Relaxed structures from a DFT study of these cases:
- an O vacancy with added H near the interface of amorphous HfO2 on amorphous InGaZnO4
- an O vacancy near the interface of amorphous HfO2 on amorphous InGaZnO4

They can include metastable forms and reference structures, such as a clean host or a free molecule. Learned potentials proposed many of the starting structures, and made any amorphous part.

A periodic cell (Ga20HHf40In20O159Zn20, net moment 1 μB), relaxed in r2SCAN:
260
Lattice="11 0 0 0 11 0 0 0 26.3517" pbc="T T T"
O 7.933 1.072 0.072
O 6.105 8.397 0.099
In 1.76 9.281 0.294
O 5.192 0.1 0.486
O 4.434 5.723 0.453
Ga 0.828 4.349 0.726
O 3.499 8.263 0.698
O 10.273 5.527 0.755
In 9.578 2.163 0.984
Zn 5.255 2.052 1.063
O 0.29 7.875 1.097
O 7.598 9.821 1.53
Zn 7.001 7.541 1.637
O 7.183 5.469 1.7
O 0.744 10.268 1.837
In 1.854 1.048 1.935
O 1.835 5.396 1.944
In 4.868 9.611 1.888
In 9.687 9.596 1.881
O 0.697 2.848 1.969
Zn 7.303 0.635 2.134
O 3.632 2.17 2.176
Ga 9.004 5.524 2.205
O 8.842 7.5 2.212
In 3.673 6.61 2.275
O 6.653 2.451 2.378
Ga 0.712 6.799 2.534
O 9.308 0.771 2.612
O 9.207 3.667 2.663
O 5.393 7.787 2.793
O 3.187 10.469 2.835
Zn 2.945 3.784 2.901
Zn 6.24 4.25 2.977
O 2.03 7.87 3.142
O 4.503 4.904 3.413
O 5.828 10.909 3.411
O 10.448 5.951 3.588
Ga 1.587 9.649 3.6
Zn 4.205 0.973 3.733
In 0.097 3.867 3.818
O 10.377 9.299 3.926
Zn 8.13 2.546 3.965
O 1.19 0.659 4.062
O 7.675 6.061 4.506
In 9.136 7.643 4.508
In 10.152 0.405 4.599
O 1.99 4.091 4.557
In 5.811 7.312 4.795
O 3.697 6.873 4.92
O 7.335 8.756 4.938
Ga 6.81 10.468 4.884
O 6.69 3.414 5.019
O 8.111 0.816 5.181
O 10.144 2.657 5.184
O 3.686 1.804 5.367
O 2.039 9.478 5.442
In 3.716 4.843 5.507
Ga 7.25 4.923 5.905
In 1.974 0.712 6.074
Zn 5.336 2.287 6.112
Ga 3.004 8.056 6.108
O 5.923 0.191 6.34
O 5.671 5.774 6.357
O 9.944 7.561 6.446
O 10.94 10.817 6.468
O 4.745 8.597 6.669
Zn 0.388 8.87 6.707
Ga 10.587 3.091 6.936
Ga 7.669 1.086 7.078
O 0.084 4.815 7.282
O 8.304 4.992 7.414
O 1.823 7.478 7.378
O 3.317 4.488 7.51
Ga 9.775 6.123 7.528
Ga 4.824 10.25 7.49
O 0.952 1.982 7.611
O 6.406 2.356 7.71
Zn 5.644 7.179 7.732
O 3.082 10.841 7.688
O 9.125 2.263 7.765
Zn 1.761 5.62 7.928
O 8.4 10.614 7.889
In 10.291 0.444 8.404
O 7.186 7.575 8.776
O 0.541 9.595 8.772
In 7.755 3.576 8.954
Zn 2.023 2.318 9.134
O 5.589 10.54 9.118
Ga 4.238 4.624 9.158
O 4.493 6.559 9.17
Ga 2.304 10.09 9.204
O 10.23 6.6 9.287
Zn 5.412 1.52 9.503
In 7.562 9.483 9.476
O 3.868 2.808 9.633
O 6.049 4.629 9.94
O 2.396 5.454 9.933
Ga 10.865 8.266 9.863
O 3.558 8.979 9.924
O 2.13 0.533 10.302
O 7.043 2.183 10.328
O 9.99 0.99 10.371
Ga 3.157 7.199 10.402
In 6.286 6.69 10.51
O 9.101 4.021 10.57
O 9.418 8.924 10.734
Ga 9.6 5.754 10.831
O 1.247 2.831 10.919
O 1.345 7.814 10.888
Ga 4.804 9.974 11.027
In 8.091 0.547 11.235
O 6.298 8.759 11.27
Zn 0.536 0.637 11.413
O 4.92 0.798 11.397
Ga 1.63 4.544 11.359
O 8.11 6.459 11.641
In 3.245 1.981 11.664
Zn 6.594 3.33 11.776
O 4.425 6.746 11.862
O 0.054 5.336 11.955
O 3.199 4.064 12.277
In 9.745 3.163 12.398
Ga 0.901 8.234 12.634
In 8.441 8.47 12.564
O 4.01 9.474 12.657
O 0.791 10.047 12.717
O 7.88 2.076 12.838
Ga 4.328 5.284 12.96
O 10.758 1.485 13.065
O 6.08 4.578 13.135
Zn 5.351 8.244 13.211
O 8.347 10.508 13.303
O 10.308 7.611 13.375
O 1.928 6.957 13.514
O 2.593 1.286 13.583
Zn 7.57 5.865 13.65
Zn 2.656 10.342 13.614
Zn 10.224 10.667 13.76
O 9.174 4.682 13.86
O 7.064 7.697 13.894
O 0.825 3.883 13.974
H 4.348 1.772 14.094
O 5.222 2.216 14.075
Hf 0.138 5.784 14.131
Hf 7.025 1.024 14.448
Hf 1.02 2.072 14.629
O 4.193 5.456 14.813
O 2.091 9.19 15.118
O 4.745 8.198 15.179
Hf 5.594 3.936 15.311
Hf 2.975 7.258 15.267
O 0.155 0.051 15.539
O 7.376 2.736 15.454
O 5.405 0.013 15.576
O 10.082 2.435 15.61
O 1.565 5.852 15.716
O 8.027 0.024 15.877
O 7.037 5.284 15.853
O 10.062 5.887 15.883
Hf 8.954 4.136 15.951
O 2.237 2.1 16.258
Hf 5.936 9.043 16.475
Hf 9.561 0.841 16.69
O 4.803 2.991 16.83
Hf 1.142 9.652 16.834
O 7.678 8.14 16.882
Hf 4.309 0.832 17.099
O 2.434 7.856 17.231
O 10.758 8.15 17.204
O 0.053 4.068 17.434
Hf 0.496 6.21 17.361
O 8.541 4.613 17.833
Hf 7.01 6.162 17.796
O 5.305 7.462 17.768
Hf 1.87 3.202 17.877
O 4.825 9.905 17.938
O 2.452 10.748 17.925
O 10.472 10.523 17.99
O 5.888 1.202 18.26
Hf 9.048 8.751 18.267
O 9.269 1.93 18.362
O 2.138 5.178 18.47
O 3.431 2.12 18.695
O 5.874 4.88 18.689
O 8.047 10.441 18.809
Hf 3.65 8.274 18.857
O 0.877 2.009 19.08
Hf 5.313 3.065 19.116
Hf 9.979 3.765 19.206
O 8.17 7.113 19.169
O 10.672 6.01 19.265
O 1.601 7.954 19.661
Hf 9.808 0.521 19.783
Hf 2.619 0.678 19.937
Hf 6.543 0.373 20.062
O 9.917 8.743 20.115
O 3.858 6.761 20.182
O 6.951 2.454 20.254
Hf 1.613 5.962 20.313
O 8.664 4.706 20.385
O 3.411 9.761 20.407
O 4.684 1.169 20.596
O 0.672 10.966 20.612
O 0.593 4.173 20.688
O 9.793 2.312 20.842
O 4.416 3.805 20.803
Hf 9.317 6.577 20.855
O 8.316 0.242 21.159
Hf 0.646 9 21.168
O 2.372 1.988 21.494
O 6.122 9.868 21.477
Hf 7.72 3.584 21.81
Hf 4.527 5.629 21.792
O 0.191 6.964 21.757
Hf 0.509 2.527 21.903
O 8.034 7.744 21.885
O 6.508 5.222 22.1
O 2.453 5.792 22.142
Hf 4.234 9.305 22.327
Hf 4.25 2.314 22.385
O 2.185 8.652 22.53
Hf 8.022 9.688 22.474
O 10.143 9.477 22.655
O 8.906 5.405 22.768
O 5.058 7.415 22.849
O 4.055 0.206 22.897
O 6.264 2.482 22.911
O 4.142 4.237 23.282
O 0.575 0.901 23.445
O 8.812 2.845 23.376
Hf 7.259 6.668 23.487
Hf 1.548 6.96 23.521
O 0.511 3.53 23.576
O 8.546 0.028 24.078
O 7.215 8.713 24.101
O 3.313 2.088 24.355
Hf 10.455 10.458 24.445
Hf 9.677 4.457 24.466
O 4.02 9.252 24.526
O 6.141 0.345 24.594
Hf 7.353 2.026 24.648
O 0.087 6.064 24.598
O 2.991 6.354 24.729
O 5.868 5.874 24.81
O 0.655 8.654 24.9
Hf 4.145 0.242 24.969
Hf 1.226 2.046 25.018
O 8.524 6.35 25.117
Hf 3.975 4.354 25.264
Hf 4.616 7.443 25.401
O 8.17 3.685 25.645
O 5.554 3.101 25.781
Hf 7.291 10.039 25.802
O 10.724 3.277 25.909
Hf 10.145 7.301 25.891
O 9.316 9.251 25.934
O 10.852 0.777 25.962
O 2.235 3.705 26.029
O 2.394 0.359 26.127
Zn 6.75 4.86 26.286

A periodic cell (Ga20HHf40In20O159Zn20, net moment 1 μB), relaxed in r2SCAN:
260
Lattice="11 0 0 0 11 0 0 0 26.3517" pbc="T T T"
O 7.906 1.014 0.052
O 6.089 8.353 0.089
In 1.752 9.267 0.264
O 4.415 5.677 0.437
O 5.197 0.058 0.464
Ga 0.873 4.318 0.722
O 3.478 8.232 0.677
In 9.554 2.141 0.911
O 10.352 5.545 0.856
Zn 5.256 2 1.021
O 0.244 7.911 1.12
O 7.62 9.764 1.527
Zn 6.998 7.483 1.608
O 7.195 5.409 1.697
In 4.866 9.556 1.841
O 0.758 10.267 1.838
In 1.885 1.026 1.913
In 9.704 9.56 1.861
O 0.747 2.825 1.979
O 1.852 5.359 1.974
Zn 7.293 0.585 2.081
O 3.663 2.143 2.187
Ga 9.008 5.497 2.242
In 3.667 6.578 2.225
O 8.818 7.454 2.268
O 6.651 2.412 2.353
Ga 0.689 6.764 2.503
O 9.29 0.8 2.615
O 9.233 3.64 2.652
O 5.387 7.74 2.784
O 3.209 10.434 2.823
Zn 2.969 3.752 2.924
Zn 6.212 4.201 2.944
O 2.018 7.826 3.141
O 5.851 10.859 3.4
O 4.509 4.889 3.454
O 10.467 5.925 3.631
Ga 1.618 9.615 3.586
Zn 4.23 0.924 3.716
In 0.118 3.839 3.794
Zn 8.147 2.466 3.877
O 10.365 9.291 3.919
O 1.228 0.63 4.073
O 7.681 6.026 4.514
In 9.143 7.622 4.513
In 10.193 0.388 4.584
O 2.003 4.03 4.591
In 5.814 7.239 4.774
Ga 6.838 10.42 4.864
O 6.75 3.342 4.991
O 3.702 6.856 4.962
O 7.323 8.698 4.982
O 8.159 0.745 5.204
O 10.206 2.643 5.198
O 3.729 1.752 5.369
O 2.079 9.466 5.44
In 3.671 4.838 5.559
Ga 7.275 4.859 5.884
In 2.016 0.665 6.084
Zn 5.397 2.236 6.056
Ga 3.021 8.05 6.137
O 5.971 0.142 6.341
O 5.66 5.658 6.333
O 9.944 7.559 6.461
O 10.965 10.77 6.475
O 4.767 8.539 6.73
Zn 0.412 8.834 6.769
Ga 10.641 3.097 6.94
Ga 7.71 1.054 7.076
O 0.086 4.809 7.426
O 8.345 4.962 7.386
O 1.839 7.481 7.41
Ga 4.865 10.214 7.496
O 0.999 1.962 7.612
O 3.291 4.537 7.587
Ga 9.783 6.148 7.577
O 9.179 2.226 7.747
O 6.44 2.342 7.673
Zn 5.561 7.023 7.73
O 3.128 10.795 7.723
O 8.429 10.646 8.029
Zn 1.75 5.658 8.076
In 10.382 0.428 8.394
O 7.187 7.355 8.703
O 0.6 9.59 8.837
In 7.799 3.533 8.896
O 5.699 10.512 9.095
Zn 2 2.324 9.188
Ga 4.197 4.598 9.26
O 4.502 6.513 9.27
O 10.262 6.728 9.324
In 7.537 9.281 9.274
Ga 2.368 10.069 9.271
Zn 5.449 1.488 9.467
O 3.901 2.756 9.619
O 6.083 4.54 10.027
O 3.634 8.979 10.028
O 2.396 5.474 10.104
Ga 10.897 8.388 10.068
O 7.172 1.999 10.21
O 2.162 0.527 10.334
O 10.114 0.962 10.352
In 6.3 6.676 10.545
O 9.002 4.025 10.594
Ga 3.144 7.216 10.554
O 9.268 9.088 10.601
Ga 9.613 5.749 10.759
O 1.304 2.841 10.959
O 1.382 7.966 11.095
O 6.461 8.856 11.122
Ga 4.903 9.963 11.109
In 8.328 0.688 11.281
O 5.046 0.798 11.401
Zn 0.617 0.602 11.544
Zn 6.743 3.383 11.627
Ga 1.664 4.513 11.586
O 8.158 6.495 11.599
In 3.323 1.924 11.652
O 10.985 5.311 11.913
O 4.538 6.799 11.917
O 3.368 4.004 12.265
In 9.852 3.308 12.457
In 8.567 8.488 12.53
O 0.247 9.988 12.609
O 7.884 2.2 12.796
O 4.198 9.534 12.794
Ga 4.417 5.287 12.943
Ga 1.043 8.378 12.984
O 8.112 10.558 13.011
O 10.678 1.542 13.089
O 6.148 4.505 13.161
O 2.526 1.135 13.416
O 2.008 6.724 13.438
O 10.362 7.552 13.403
Zn 5.472 8.314 13.437
Zn 7.685 5.87 13.587
O 0.93 3.914 13.679
O 7.176 7.678 13.828
O 9.229 4.733 13.936
Zn 10.095 10.806 13.887
Hf 0.191 5.794 14.136
Zn 3.237 10.422 14.174
Hf 7.224 1.049 14.46
Hf 1.184 2.115 14.525
H 5.183 2.175 14.731
O 1.879 8.893 14.747
O 4.333 5.541 14.778
Hf 3.035 7.163 15.247
Hf 5.807 4.124 15.316
O 4.716 8.335 15.307
O 8.704 0.137 15.398
O 0.511 0.292 15.538
O 7.505 2.798 15.456
O 5.912 0.012 15.643
O 10.353 2.654 15.621
O 1.633 5.763 15.768
O 7.138 5.419 15.947
O 10.161 5.962 15.937
O 2.472 2.579 16.007
Hf 9.1 4.241 16.074
O 3.222 10.842 16.104
Hf 4.464 1.357 16.573
Hf 9.898 1.01 16.67
Hf 1.381 9.751 16.722
Hf 5.861 9.104 16.763
O 4.931 3.476 16.929
O 7.602 8.217 16.881
O 2.471 7.857 17.145
O 10.855 8.23 17.115
Hf 0.632 6.369 17.416
O 0.072 4.181 17.517
Hf 1.936 3.345 17.772
O 5.205 7.422 17.814
O 8.497 4.612 17.913
Hf 6.955 6.206 17.935
O 10.581 10.562 17.883
O 5.859 1.312 18.05
Hf 9.14 8.78 18.149
O 9.287 1.953 18.306
O 3.455 2.064 18.407
O 2.288 10.207 18.406
O 2.216 5.227 18.594
O 5.146 9.844 18.571
O 8.064 10.456 18.555
O 0.981 1.988 18.84
O 5.953 4.985 19.05
Hf 3.592 8.421 19.005
Hf 5.301 3.091 19.102
O 8.234 7.191 19.146
Hf 9.95 3.736 19.223
O 10.634 6.03 19.27
Hf 9.716 0.401 19.721
O 1.662 7.776 19.705
Hf 6.346 0.182 19.795
Hf 2.584 0.726 19.788
O 10.008 8.988 19.997
O 6.899 2.401 20.167
Hf 1.419 5.804 20.399
O 4.622 1.187 20.453
O 8.687 4.696 20.462
O 4.254 7.386 20.596
O 3.08 9.833 20.648
O 0.576 0.13 20.686
O 0.498 4.034 20.707
O 9.732 2.199 20.773
O 4.324 3.822 20.772
Hf 9.28 6.582 20.889
O 8.149 0.119 20.97
Hf 0.798 9.083 21.086
O 2.337 2.001 21.422
O 6.025 9.821 21.461
Hf 7.613 3.487 21.71
Hf 4.59 5.662 21.738
O 0.148 6.992 21.743
O 7.969 7.751 21.843
Hf 0.436 2.254 21.878
O 6.526 5.193 22.114
O 2.5 5.856 22.071
Hf 4.189 2.285 22.333
Hf 4.212 9.198 22.299
Hf 7.959 9.696 22.411
O 2.107 8.634 22.626
O 10.117 9.495 22.594
O 8.94 5.516 22.818
O 4.061 0.175 22.858
O 6.207 2.42 22.879
O 5.085 7.33 23.097
O 4.151 4.242 23.245
O 8.749 2.831 23.272
O 0.622 0.796 23.452
O 0.442 3.386 23.524
Hf 7.263 6.654 23.527
Hf 1.52 6.936 23.518
O 8.537 0.044 24.022
O 7.274 8.687 24.101
O 3.298 2.073 24.309
Hf 9.695 4.376 24.368
Hf 10.428 10.388 24.398
O 3.995 9.224 24.521
O 6.141 0.271 24.563
Hf 7.337 1.953 24.586
O 0.075 5.99 24.608
O 2.957 6.314 24.73
O 5.906 5.767 24.85
Hf 4.142 0.205 24.902
O 0.624 8.584 24.906
Hf 1.222 2.022 25.008
Hf 4.017 4.298 25.225
O 8.495 6.294 25.212
Hf 4.613 7.374 25.338
O 8.24 3.57 25.62
O 5.581 3.023 25.741
Hf 7.287 9.985 25.787
O 10.813 0.77 25.924
O 10.758 3.297 25.916
Hf 10.141 7.235 25.895
O 9.311 9.214 25.917
O 2.269 3.655 26.022
O 2.391 0.344 26.11
Zn 6.86 4.798 26.259

A periodic cell (Ga20HHf40In20O159Zn20, charge +3), relaxed in r2SCAN:
260
Lattice="11 0 0 0 11 0 0 0 26.3517" pbc="T T T"
O 7.885 1.007 0.07
O 6.073 8.367 0.087
In 1.739 9.281 0.258
O 5.188 0.054 0.472
O 4.397 5.694 0.463
Ga 0.86 4.323 0.732
O 3.462 8.251 0.691
In 9.529 2.154 0.911
O 10.347 5.555 0.858
Zn 5.251 1.985 1.024
O 0.238 7.919 1.113
O 7.612 9.746 1.537
Zn 7.001 7.502 1.592
O 7.189 5.421 1.688
O 0.75 10.268 1.845
In 1.88 1.027 1.913
In 4.854 9.557 1.851
In 9.697 9.56 1.857
O 0.751 2.832 1.993
O 1.844 5.364 1.978
Zn 7.284 0.568 2.09
O 3.66 2.138 2.189
Ga 8.999 5.489 2.238
In 3.642 6.597 2.236
O 8.813 7.445 2.281
O 6.634 2.394 2.382
Ga 0.667 6.763 2.494
O 9.278 0.793 2.606
O 9.216 3.635 2.653
O 5.385 7.731 2.77
O 3.205 10.435 2.838
Zn 2.934 3.756 2.873
Zn 6.187 4.195 2.858
O 1.997 7.816 3.155
O 4.511 4.864 3.437
O 5.845 10.843 3.411
O 10.461 5.914 3.633
Ga 1.612 9.609 3.568
Zn 4.239 0.936 3.71
In 0.104 3.835 3.793
Zn 8.12 2.461 3.877
O 10.356 9.271 3.922
O 1.219 0.619 4.067
In 10.177 0.376 4.549
O 7.698 5.971 4.53
In 9.136 7.599 4.503
O 1.998 4.005 4.572
In 5.836 7.174 4.723
O 3.725 6.835 4.932
Ga 6.828 10.377 4.864
O 7.309 8.653 4.999
O 6.751 3.265 5.066
O 8.149 0.702 5.198
O 10.177 2.608 5.166
O 3.736 1.742 5.378
O 2.066 9.437 5.437
In 3.689 4.8 5.486
Ga 7.269 4.805 5.895
In 2.018 0.636 6.042
Zn 5.398 2.188 6.094
Ga 3.029 8.018 6.103
O 5.658 5.623 6.313
O 5.973 0.113 6.352
O 10.945 10.741 6.428
O 9.93 7.512 6.466
Zn 0.412 8.799 6.646
O 4.746 8.533 6.732
Ga 10.631 3.024 6.898
Ga 7.703 1.02 7.049
O 0.095 4.741 7.306
O 8.326 4.886 7.411
O 1.839 7.413 7.359
O 3.321 4.416 7.497
Ga 9.777 6.047 7.511
Ga 4.855 10.198 7.495
O 0.99 1.902 7.577
O 9.179 2.177 7.747
O 6.442 2.275 7.741
Zn 5.608 7.032 7.656
O 3.132 10.817 7.707
Zn 1.77 5.564 7.914
O 8.408 10.602 7.992
In 10.363 0.357 8.339
O 7.179 7.327 8.698
O 0.614 9.545 8.739
In 7.835 3.45 8.945
Zn 2.111 2.251 9.048
Ga 4.265 4.549 9.13
O 5.685 10.479 9.115
O 4.536 6.446 9.162
In 7.563 9.246 9.241
Ga 2.358 10.031 9.214
O 10.242 6.526 9.279
Zn 5.499 1.458 9.477
O 3.944 2.742 9.585
Ga 10.865 8.228 9.795
O 2.404 5.412 9.925
O 3.628 8.929 9.941
O 6.109 4.479 9.986
O 2.229 0.492 10.296
O 10.076 0.829 10.305
O 7.191 1.953 10.319
Ga 3.178 7.146 10.369
In 6.291 6.612 10.511
O 9.328 8.941 10.479
O 9.023 3.914 10.697
O 1.347 2.779 10.848
Ga 9.606 5.656 10.797
O 1.342 7.798 10.845
Ga 4.91 9.946 11.008
O 6.512 8.879 11.103
Ga 1.62 4.505 11.346
Zn 0.631 0.729 11.384
In 8.372 0.69 11.409
O 4.989 0.795 11.412
In 3.322 1.999 11.58
O 8.122 6.398 11.57
Zn 6.701 3.359 11.686
O 4.476 6.742 11.791
O 0.034 5.265 11.955
O 3.183 4.05 12.3
In 8.471 8.379 12.399
In 9.744 3.307 12.646
Ga 0.964 8.252 12.602
O 4.168 9.498 12.671
O 0.905 10.082 12.663
Ga 4.324 5.31 12.926
O 10.771 1.531 13.013
O 7.793 2.102 12.954
O 8.584 10.38 12.956
O 6.033 4.497 13.153
O 10.337 7.633 13.265
O 1.941 6.989 13.544
Zn 5.409 8.374 13.479
O 2.667 1.321 13.618
Zn 2.72 10.294 13.565
Zn 7.496 5.858 13.751
O 7.094 7.686 13.771
Zn 10.31 10.64 13.755
O 0.679 3.924 14.006
O 9.124 4.801 13.964
H 3.486 1.663 14.084
Hf 0.154 5.883 14.2
Hf 6.82 1.261 14.631
Hf 0.871 2.123 14.728
O 4.21 5.623 14.749
O 4.92 2.21 14.814
O 2.099 9.227 15.065
Hf 3.01 7.344 15.344
O 4.769 8.316 15.348
Hf 5.545 4.143 15.392
O 0.187 0.145 15.478
O 8.127 0.125 15.537
O 7.33 2.895 15.586
O 10.058 2.488 15.664
O 1.592 5.902 15.781
O 5.432 10.968 15.831
O 7.039 5.424 15.933
O 10.084 6.016 15.936
Hf 8.996 4.256 16.093
O 2.28 2.342 16.152
Hf 9.502 0.821 16.719
Hf 4.27 1.401 16.791
Hf 5.894 9.141 16.796
Hf 1.262 9.771 16.818
O 7.61 8.188 16.913
O 4.701 3.575 17.056
O 10.806 8.258 17.163
O 2.434 7.974 17.268
O 0.011 4.199 17.443
Hf 0.553 6.372 17.447
O 2.693 10.908 17.701
Hf 1.882 3.413 17.845
O 5.177 7.435 17.815
O 8.464 4.662 17.923
Hf 6.958 6.233 17.93
O 10.646 10.645 17.927
O 5.766 1.41 18.103
Hf 9.108 8.775 18.21
O 9.262 1.983 18.325
O 8.16 10.569 18.379
O 3.4 2.298 18.623
O 2.127 5.31 18.602
O 5.233 9.817 18.642
O 0.911 2.183 19.008
O 5.932 5.072 19.085
Hf 3.692 8.351 19.053
Hf 5.282 3.207 19.183
Hf 9.947 3.739 19.234
O 8.193 7.221 19.203
O 10.577 6.062 19.279
Hf 9.722 0.447 19.744
O 1.634 7.856 19.709
Hf 6.284 0.245 19.845
Hf 2.567 0.827 19.819
O 9.966 9.095 20.009
O 6.872 2.436 20.216
Hf 1.375 5.891 20.439
O 3.055 9.889 20.427
O 4.599 1.2 20.513
O 8.649 4.681 20.451
O 0.619 0.152 20.632
O 4.253 7.381 20.641
O 9.714 2.218 20.818
O 0.427 4.141 20.777
O 8.109 0.095 20.904
O 4.329 3.862 20.856
Hf 9.237 6.546 20.93
Hf 0.739 9.123 21.111
O 2.335 2.053 21.448
O 5.992 9.857 21.489
O 0.107 7.048 21.75
Hf 7.609 3.513 21.756
Hf 4.566 5.668 21.84
Hf 0.431 2.339 21.898
O 7.963 7.766 21.868
O 2.468 5.902 22.098
O 6.511 5.216 22.155
Hf 4.178 9.221 22.308
Hf 4.18 2.306 22.39
Hf 7.934 9.714 22.414
O 2.115 8.681 22.572
O 10.105 9.547 22.584
O 8.917 5.505 22.825
O 4.001 0.175 22.86
O 6.193 2.441 22.914
O 5.07 7.379 23.123
O 8.742 2.847 23.314
O 4.114 4.26 23.305
O 0.595 0.839 23.445
O 0.445 3.43 23.555
Hf 7.252 6.677 23.555
Hf 1.507 6.992 23.551
O 8.514 0.07 24.018
O 7.277 8.707 24.11
O 3.293 2.071 24.336
Hf 9.688 4.386 24.402
Hf 10.404 10.428 24.402
O 3.958 9.23 24.517
O 6.117 0.28 24.567
Hf 7.323 1.96 24.613
O 0.057 6.022 24.598
O 2.926 6.348 24.756
Hf 4.123 0.204 24.917
O 5.884 5.791 24.864
O 0.618 8.614 24.889
Hf 1.215 2.033 25.019
O 8.485 6.289 25.227
Hf 4.009 4.312 25.286
Hf 4.591 7.394 25.356
O 8.246 3.561 25.67
O 5.577 3.04 25.77
Hf 7.269 9.994 25.794
O 10.803 0.782 25.931
O 10.754 3.302 25.93
Hf 10.128 7.256 25.894
O 9.304 9.23 25.917
O 2.377 0.35 26.124
O 2.264 3.652 26.053
Zn 6.87 4.818 26.244
